Relaxed surfaces of CsSc6Se8 (P2/m)

Miller indices refer to the conventional cell with roughly a = 6.7 Å, b = 3.9 Å, c = 15.2 Å, beta = 98.4°. A slab's termination, or an adsorbate's site, needn't be the most stable one. Unless it was free, the lattice is the bulk crystal's, which may come from another functional.

A (001) slab (2 Cs, 12 Sc and 16 Se atoms), relaxed in r2SCAN:
30
Lattice="7.7439 0 0 3.8154 6.7388 0 0 0 31.3645" pbc="T T F"
Cs 0.948 0.553 8.517
Se 2.898 1.689 11.023
Se 6.73 1.689 11.022
Se 4.785 5.024 11.022
Se 8.659 5.048 10.986
Sc 8.681 2.823 12.421
Sc 6.734 6.163 12.421
Sc 10.572 6.163 12.422
Sc 4.81 2.804 12.462
Se 0.96 0.559 14.094
Se 4.831 0.557 14.103
Se 2.865 3.93 14.103
Se 6.741 3.93 14.103
Sc 2.89 1.685 15.682
Sc 6.762 1.685 15.682
Sc 4.798 5.054 15.682
Sc 8.669 5.054 15.682
Se 4.82 2.81 17.271
Se 8.693 2.813 17.261
Se 6.73 6.178 17.261
Se 10.598 6.178 17.262
Sc 4.843 0.546 18.943
Sc 0.969 0.565 18.902
Sc 2.861 3.945 18.943
Sc 6.767 3.945 18.942
Se 2.882 1.68 20.341
Se 6.794 1.681 20.342
Se 4.81 5.084 20.342
Se 8.68 5.06 20.378
Cs 4.832 2.817 22.848

A (001) slab with Cs beyond the crystal's formula (2 Cs, 6 Sc and 8 Se atoms), relaxed in r2SCAN:
16
Lattice="3.9001 0 0 0 6.6901 0 0 0 31.3645" pbc="T T F"
Cs 0 1.05 8.503
Se 0 3.353 11
Se 1.95 6.655 11.031
Sc 1.95 2.239 12.455
Sc 0 5.549 12.493
Se 0 1.112 14.1
Se 1.95 4.453 14.112
Sc 1.95 0 15.682
Sc 0 3.345 15.682
Se 1.95 2.237 17.252
Se 0 5.578 17.265
Sc 0 1.141 18.872
Sc 1.95 4.451 18.909
Se 1.95 0.035 20.334
Se 0 3.337 20.364
Cs 0 5.64 22.861
